Relaxed structures: I4/mmm In(110) on P63/mmc MnTe(10-10)

7 cells of In(110) on 3 of MnTe(10-10), with [1-13] along [1-21-3]; the film is strained by +4.9% and +0.0% in the plane and −3.8% along its normal. The learned potential PET-MAD placed the film on the substrate, for up to three pairs of terminations. DFT then relaxed up to 6 Å on each side of the interface, with the rest of the substrate held and the rest of the film rigid, and the same atoms of each slab alone.

The interface (In35Mn42Te42), relaxed in r2SCAN+rVV10:
119
Lattice="4.1127 6.5714 0 -8.2253 6.5714 0 0 0 50.4" pbc="T T F"
Te -2.048 1.645 7.457
Te -6.161 8.217 7.457
Te -2.048 8.217 7.457
Mn 0.006 0.162 8.854
Mn 0.007 3.128 8.856
Mn -4.107 6.733 8.854
Mn 0.005 6.733 8.854
Mn -4.106 9.7 8.856
Mn 0.007 9.7 8.856
Te -6.166 4.931 9.921
Te -2.053 4.931 9.921
Te 2.06 4.931 9.921
Te 0 1.643 11.32
Te -4.113 8.214 11.32
Te 0 8.214 11.32
Mn -2.058 3.305 12.478
Mn 2.054 3.305 12.478
Mn -6.17 6.56 12.48
Mn -2.057 6.56 12.48
Mn 2.055 6.56 12.48
Mn -2.059 9.876 12.478
Te -4.113 4.928 13.726
Te 0 4.928 13.726
Te -4.113 11.5 13.726
Te -2.056 1.643 14.913
Te -6.169 8.214 14.913
Te -2.056 8.214 14.913
Mn 0 0 16.1
Mn -4.113 3.286 16.1
Mn 0 3.286 16.1
Mn -4.113 6.571 16.1
Mn 0 6.571 16.1
Mn -4.113 9.857 16.1
Te -6.169 4.929 17.287
Te -2.056 4.928 17.287
Te 2.056 4.928 17.287
Te 0 1.643 18.475
Te -4.113 8.214 18.475
Te 0 8.214 18.475
Mn -2.056 3.286 19.662
Mn 2.056 3.286 19.662
Mn -6.169 6.571 19.662
Mn -2.056 6.571 19.662
Mn 2.056 6.571 19.662
Mn -2.056 9.857 19.662
Te -4.113 4.928 20.849
Te 0 4.928 20.849
Te -4.113 11.5 20.849
Te -2.056 1.643 22.036
Te -6.169 8.214 22.036
Te -2.056 8.214 22.036
Mn 0 0 23.223
Mn -4.113 3.286 23.223
Mn 0 3.286 23.223
Mn -4.113 6.571 23.223
Mn 0 6.571 23.223
Mn -4.113 9.857 23.223
Te -6.169 4.929 24.411
Te -2.056 4.928 24.411
Te 2.056 4.928 24.411
Te 0 1.643 25.598
Te -4.113 8.214 25.598
Te 0 8.214 25.598
Mn -2.061 3.286 26.819
Mn 2.043 3.273 26.814
Mn -6.138 6.576 26.819
Mn -2.066 6.565 26.832
Mn 2.034 6.577 26.798
Mn -2.04 9.851 26.826
Te -0.007 4.916 28.021
Te -4.114 11.524 27.965
Te -4.106 4.911 28.058
Te 2.029 8.197 29.202
Te -6.141 8.181 29.257
Te -2.064 8.219 29.288
Mn -4.118 9.934 30.276
Mn -0.006 0.01 30.359
Mn -0.049 3.271 30.412
Mn -0.021 6.523 30.426
Mn -4.07 3.254 30.506
Mn -4.091 6.507 30.464
Te 2.063 4.884 31.538
Te -2.104 11.451 31.65
Te -2.061 4.947 31.719
In -0.412 1.586 32.847
In 0.624 8.116 33.129
In -4.939 7.589 33.439
In -2.255 8.984 33.573
In 1.499 3.509 34.194
In -4.109 12.179 34.219
In -0.75 5.738 34.496
In -1.537 2.983 35.443
In -5.519 5.296 35.65
In -0.284 9.02 36.039
In -4.281 9.753 36.039
In -2.964 6.855 36.133
In 1.77 5.911 36.312
In -7.43 7.803 36.324
In -1.666 1.649 38.388
In 1.272 3.527 38.388
In -3.428 4.466 38.388
In -0.491 6.343 38.388
In -5.191 7.282 38.388
In -2.253 9.159 38.388
In -4.016 11.976 38.388
In 0.686 1.175 40.633
In -1.077 3.991 40.633
In -5.777 4.93 40.633
In 1.861 5.869 40.633
In -2.84 6.807 40.633
In 0.098 8.685 40.633
In -4.602 9.623 40.633
In -1.664 1.648 42.879
In 1.273 3.526 42.879
In -3.427 4.464 42.879
In -0.489 6.342 42.879
In -5.189 7.281 42.879
In -2.252 9.158 42.879
In -4.014 11.975 42.879

The strained slab of I4/mmm In(110) alone (In35), relaxed in r2SCAN+rVV10:
35
Lattice="4.1127 6.5714 0 -8.2253 6.5714 0 0 0 22.4" pbc="T T F"
In -1.669 1.741 6.638
In 1.26 3.618 6.635
In -3.434 4.545 6.643
In -0.489 6.436 6.632
In -5.195 7.369 6.635
In -2.262 9.246 6.641
In -4.003 12.057 6.635
In 0.683 1.26 8.948
In 1.868 5.953 8.947
In -2.841 6.892 8.946
In -1.075 4.085 8.958
In -5.775 5.015 8.961
In 0.1 8.764 8.957
In -4.61 9.707 8.956
In -1.662 1.725 11.21
In 1.276 3.603 11.21
In -3.424 4.542 11.21
In -0.487 6.419 11.21
In -5.187 7.358 11.21
In -2.249 9.236 11.21
In -4.012 12.052 11.21
In 0.689 1.251 13.455
In -1.073 4.067 13.455
In -5.773 5.006 13.455
In 1.864 5.945 13.455
In -2.836 6.883 13.455
In 0.102 8.761 13.455
In -4.598 9.7 13.455
In -1.661 1.724 15.701
In 1.277 3.602 15.701
In -3.423 4.54 15.701
In -0.485 6.418 15.701
In -5.186 7.357 15.701
In -2.248 9.234 15.701
In -4.011 12.051 15.701
